Relaxed surfaces of TaHf2Pt6 (Cmcm)

Miller indices refer to the conventional cell with roughly a = 25.8 Å, b = 4.9 Å, c = 4.8 Å. A slab's termination, or an adsorbate's site, needn't be the most stable one. Unless it was free, the lattice is the bulk crystal's, which may come from another functional.

A (001) slab (12 Hf, 36 Pt and 6 Ta atoms), relaxed in r2SCAN:
54
Lattice="4.8631 0 0 2.4316 12.8936 0 0 0 27.0174" pbc="T T F"
Pt 1.233 2.831 7.54
Hf 3.665 4.254 7.517
Pt 1.23 5.597 7.527
Pt 3.662 7.297 7.527
Hf 6.097 8.639 7.517
Pt 3.664 10.062 7.54
Pt 3.662 1.329 7.578
Pt 6.094 11.564 7.578
Ta 1.232 0 7.677
Pt 3.703 5.643 9.81
Pt 6.134 7.25 9.81
Ta 3.704 0 9.916
Pt 1.299 1.347 9.929
Pt 3.727 2.877 9.867
Hf 1.257 4.282 9.89
Hf 3.689 8.611 9.89
Pt 6.158 10.016 9.867
Pt 3.731 11.547 9.929
Ta 1.135 0 12.344
Pt 3.507 1.355 12.279
Pt 1.069 2.851 12.33
Hf 3.576 4.303 12.295
Pt 1.114 5.659 12.287
Pt 3.545 7.234 12.287
Hf 6.007 8.591 12.295
Pt 3.5 10.042 12.33
Pt 5.938 11.539 12.279
Ta 3.728 0 14.673
Pt 1.356 1.355 14.738
Pt 3.795 2.851 14.687
Hf 1.287 4.303 14.722
Pt 3.749 5.659 14.731
Pt 6.181 7.234 14.731
Hf 3.719 8.591 14.722
Pt 6.226 10.042 14.687
Pt 3.788 11.539 14.738
Ta 1.159 0 17.102
Pt 3.564 1.347 17.089
Hf 3.606 4.282 17.127
Hf 6.037 8.611 17.127
Pt 5.996 11.547 17.089
Pt 1.136 2.877 17.151
Pt 1.16 5.643 17.207
Pt 3.592 7.25 17.207
Pt 3.568 10.016 17.151
Ta 3.631 0 19.34
Pt 1.201 1.329 19.439
Pt 3.633 11.564 19.439
Pt 3.63 2.831 19.477
Hf 1.198 4.254 19.501
Pt 3.633 5.597 19.49
Pt 6.064 7.297 19.49
Hf 3.629 8.639 19.501
Pt 6.062 10.062 19.477

A (100) slab (4 Hf, 12 Pt and 2 Ta atoms), relaxed in r2SCAN:
18
Lattice="4.8631 0 0 0 4.807 0 0 0 26.3038" pbc="T T F"
Pt 1.286 1.202 7.52
Pt 3.577 3.605 7.52
Hf 3.692 1.202 8.915
Hf 1.171 3.605 8.915
Pt 1.321 1.202 10.329
Pt 3.542 3.605 10.329
Pt 3.752 1.202 11.791
Pt 1.111 3.605 11.791
Ta 1.282 1.202 13.152
Ta 3.581 3.605 13.152
Pt 3.752 1.202 14.512
Pt 1.111 3.605 14.512
Pt 1.321 1.202 15.975
Pt 3.542 3.605 15.975
Hf 3.692 1.202 17.389
Hf 1.171 3.605 17.389
Pt 1.286 1.202 18.784
Pt 3.577 3.605 18.784

A (110) slab (12 Hf, 36 Pt and 6 Ta atoms), relaxed in r2SCAN:
54
Lattice="4.807 0 0 0 13.1209 0 0 0 28.7698" pbc="T T F"
Pt 3.605 4.371 7.633
Hf 1.202 2.989 7.682
Pt 3.605 1.624 8.04
Pt 1.202 0.191 8.202
Pt 1.202 10.708 8.69
Ta 3.605 12.046 8.668
Pt 3.605 9.273 9.098
Hf 1.202 7.8 9.155
Pt 1.202 4.907 9.533
Pt 3.605 6.509 9.453
Hf 3.605 3.544 10.094
Pt 1.202 2.15 10.198
Pt 3.605 0.675 10.691
Ta 1.202 12.427 10.774
Pt 1.202 9.582 11.222
Pt 3.605 11.142 11.193
Hf 3.605 8.224 11.633
Pt 1.202 6.843 11.678
Pt 3.605 5.347 12.195
Hf 1.202 3.99 12.333
Pt 1.202 1.075 12.835
Pt 3.605 2.601 12.805
Pt 1.202 11.532 13.306
Ta 3.605 12.906 13.283
Pt 3.605 10.106 13.849
Hf 1.202 8.651 13.924
Pt 3.605 7.347 14.335
Pt 1.202 5.774 14.435
Hf 3.605 4.47 14.846
Pt 1.202 3.015 14.921
Ta 1.202 0.215 15.487
Pt 3.605 1.589 15.463
Pt 3.605 12.046 15.935
Pt 1.202 10.519 15.965
Hf 3.605 9.131 16.437
Pt 1.202 7.774 16.574
Hf 1.202 4.897 17.136
Pt 3.605 6.277 17.092
Pt 3.605 3.539 17.548
Pt 1.202 1.979 17.577
Ta 3.605 0.693 17.996
Pt 1.202 12.446 18.079
Pt 3.605 10.971 18.572
Hf 1.202 9.577 18.676
Pt 3.605 8.214 19.237
Pt 1.202 6.612 19.317
Hf 3.605 5.321 19.615
Pt 1.202 3.848 19.672
Ta 1.202 1.075 20.102
Pt 3.605 2.413 20.079
Pt 3.605 12.93 20.568
Pt 1.202 11.497 20.73
Pt 1.202 8.749 21.137
Hf 3.605 10.132 21.088
